Relaxed structures: LaMnF5

One point defect at a time was put into LaMnF5: F vacancy (next to 1 Mn); F vacancy (next to 1 La and 1 Mn). The perfect cell has 28 atoms. Its lattice was held, and the atoms relaxed.

LaMnF5 (C2/c), spin-polarized, not the ground state, relaxed in HSE06:
{"group": "C2/c", "cell": {"a": 9.516, "b": 6.988, "c": 8.059, "beta": 114.86}, "sites": [["F", "4e", 0, 0.103, 0.25], ["F", "8f", 0.0065, 0.3104, 0.9673], ["F", "8f", 0.2375, 0.0188, 0.6211], ["La", "4e", 0, 0.4474, 0.25], ["Mn", "4a", 0, 0, 0]]}

A neutral F vacancy (next to 1 Mn) in LaMnF5 (C2/c), 28-atom cell, spin-polarized, not the ground state, relaxed in HSE06:
27
Lattice="0 -6.9879 0 -1.3994 3.4939 -7.3072 9.5163 0 -0.0379" pbc="T T T"
Mn 3.351 -0.002 -7.32
F 3.19 -2.172 -7.082
F 7.981 1.164 -7.139
F 0.428 -3.594 -6.445
F 5.204 -0.141 -6.435
La 2.5 -3.861 -5.5
F 7.282 -2.759 -5.535
La 7.265 -0.365 -5.481
F 2.509 0.722 -5.492
F 4.577 -3.623 -4.583
F -0.179 -0.156 -4.517
F 1.861 -2.171 -3.896
F 6.598 1.329 -3.905
Mn 6.428 -3.493 -3.691
Mn 1.684 0.004 -3.648
F 1.502 -4.819 -3.441
F 6.26 -1.335 -3.415
F 8.288 -3.381 -2.816
F 3.548 0.144 -2.779
F 5.585 -4.208 -1.851
La 0.836 -3.13 -1.843
F 0.849 -0.725 -1.818
La 5.608 0.373 -1.831
F 2.885 -3.391 -0.884
F 7.701 0.147 -0.914
F 4.923 -1.326 -0.257
Mn 0.039 -6.819 -0.057

A neutral F vacancy (next to 1 Mn) in LaMnF5 (C2/c), 28-atom cell, spin-polarized, not the ground state, relaxed in PBEsol:
27
Lattice="0 -6.9355 0 -1.3833 3.4678 -7.2523 9.4393 0 -0.0439" pbc="T T T"
Mn 3.325 -0.008 -7.265
F 7.932 1.046 -7.099
F 3.172 -2.159 -7.029
F 0.42 -3.461 -6.438
F 5.149 -0.153 -6.381
La 2.469 -3.834 -5.468
F 7.216 -2.758 -5.49
F 2.471 0.711 -5.46
La 7.202 -0.387 -5.425
F 4.537 -3.603 -4.56
F -0.172 -0.175 -4.458
F 1.861 -2.157 -3.868
F 6.532 1.303 -3.876
Mn 6.369 -3.482 -3.671
Mn 1.674 -0.002 -3.613
F 1.477 -4.792 -3.432
F 6.213 -1.344 -3.357
F 8.209 -3.386 -2.802
F 3.526 0.162 -2.769
F 5.53 -4.173 -1.843
La 0.829 -3.118 -1.838
F 0.855 -0.733 -1.798
La 5.573 0.371 -1.809
F 2.866 -3.383 -0.874
F 7.701 0.284 -0.935
F 4.895 -1.322 -0.252
Mn 0.059 -6.681 -0.081

A neutral F vacancy (next to 1 Mn) in LaMnF5 (C2/c), 28-atom cell, spin-polarized, not the ground state, relaxed in r2SCAN:
27
Lattice="0 -6.9538 0 -1.3954 3.4769 -7.2917 9.5051 0 -0.0409" pbc="T T T"
Mn 3.35 -0.005 -7.308
F 3.179 -2.155 -7.071
F 7.97 1.201 -7.116
F 0.423 -3.563 -6.436
F 5.195 -0.154 -6.433
La 2.496 -3.848 -5.487
F 7.275 -2.776 -5.527
La 7.263 -0.37 -5.479
F 2.506 0.694 -5.481
F 4.582 -3.615 -4.582
F -0.168 -0.166 -4.503
F 1.867 -2.154 -3.879
F 6.599 1.326 -3.899
Mn 6.42 -3.48 -3.691
Mn 1.684 0 -3.638
F 1.491 -4.806 -3.432
F 6.247 -1.339 -3.416
F 8.268 -3.358 -2.815
F 3.54 0.153 -2.779
F 5.578 -4.169 -1.853
La 0.829 -3.113 -1.83
F 0.851 -0.7 -1.81
La 5.606 0.371 -1.829
F 2.89 -3.361 -0.882
F 7.708 0.151 -0.918
F 4.923 -1.331 -0.254
Mn 0.036 -6.792 -0.051

A neutral F vacancy (next to 1 La and 1 Mn) in LaMnF5 (C2/c), 28-atom cell, spin-polarized, not the ground state, relaxed in HSE06:
27
Lattice="0 -6.9879 0 -1.3994 3.4939 -7.3072 9.5163 0 -0.0379" pbc="T T T"
Mn -1.389 3.484 -7.291
F 3.183 -2.158 -7.101
F 7.927 1.308 -7.135
F 0.487 -3.638 -6.461
F 5.185 -0.129 -6.428
La 2.559 -3.853 -5.482
F 7.333 -2.786 -5.462
La 7.26 -0.372 -5.516
F 2.505 0.725 -5.505
F 4.615 -3.625 -4.56
F -0.178 -0.131 -4.571
F 1.829 -2.176 -3.891
F 6.63 1.328 -3.911
Mn 1.667 0.002 -3.669
Mn 6.561 -3.492 -3.623
F 1.475 -4.814 -3.423
F 6.293 -1.336 -3.427
F 3.527 0.153 -2.792
F 5.629 -4.195 -1.859
La 0.798 -3.136 -1.85
La 5.604 0.372 -1.852
F 0.796 -0.741 -1.849
F 2.86 -3.375 -0.937
F 7.64 0.152 -0.842
F 0.151 -4.822 -0.259
F 4.913 -1.325 -0.271
Mn 4.736 -3.485 -0.04

A neutral F vacancy (next to 1 La and 1 Mn) in LaMnF5 (C2/c), 28-atom cell, spin-polarized, not the ground state, relaxed in PBEsol:
27
Lattice="0 -6.9355 0 -1.3833 3.4678 -7.2523 9.4393 0 -0.0439" pbc="T T T"
Mn 8.057 3.451 -7.276
F 3.15 -2.131 -7.073
F 7.854 1.295 -7.088
F 0.469 -3.61 -6.429
F 5.135 -0.141 -6.371
La 2.532 -3.823 -5.452
La 7.207 -0.372 -5.474
F 2.484 0.713 -5.474
F 7.305 -2.781 -5.387
F 4.554 -3.609 -4.533
F -0.16 -0.128 -4.55
F 1.807 -2.156 -3.866
F 6.606 1.329 -3.875
Mn 6.531 -3.461 -3.59
Mn 1.657 0.001 -3.645
F 1.44 -4.782 -3.409
F 6.266 -1.33 -3.39
F 3.495 0.159 -2.78
F 5.638 -4.139 -1.846
La 0.795 -3.116 -1.835
F 0.771 -0.732 -1.844
La 5.562 0.378 -1.845
F 2.848 -3.342 -0.943
F 7.576 0.14 -0.818
F 0.129 -4.793 -0.256
F 4.875 -1.315 -0.282
Mn 4.703 -3.452 -0.047

A neutral F vacancy (next to 1 La and 1 Mn) in LaMnF5 (C2/c), 28-atom cell, spin-polarized, not the ground state, relaxed in r2SCAN:
27
Lattice="0 -6.9538 0 -1.3954 3.4769 -7.2917 9.5051 0 -0.0409" pbc="T T T"
Mn -1.38 3.464 -7.27
F 3.171 -2.137 -7.098
F 7.908 1.313 -7.119
F 0.488 -3.63 -6.447
F 5.159 -0.134 -6.412
La 2.568 -3.838 -5.469
La 7.246 -0.376 -5.509
F 2.495 0.699 -5.502
F 7.342 -2.799 -5.437
F 4.629 -3.609 -4.555
F -0.176 -0.138 -4.56
F 1.832 -2.153 -3.886
F 6.64 1.336 -3.898
Mn 1.664 0.001 -3.664
Mn 6.573 -3.474 -3.609
F 1.466 -4.802 -3.426
F 6.289 -1.344 -3.417
F 3.52 0.163 -2.798
F 5.635 -4.147 -1.858
La 0.782 -3.119 -1.853
La 5.599 0.375 -1.85
F 0.787 -0.711 -1.848
F 2.856 -3.35 -0.95
F 7.635 0.157 -0.825
F 0.149 -4.811 -0.251
F 4.913 -1.328 -0.275
Mn 4.718 -3.467 -0.048
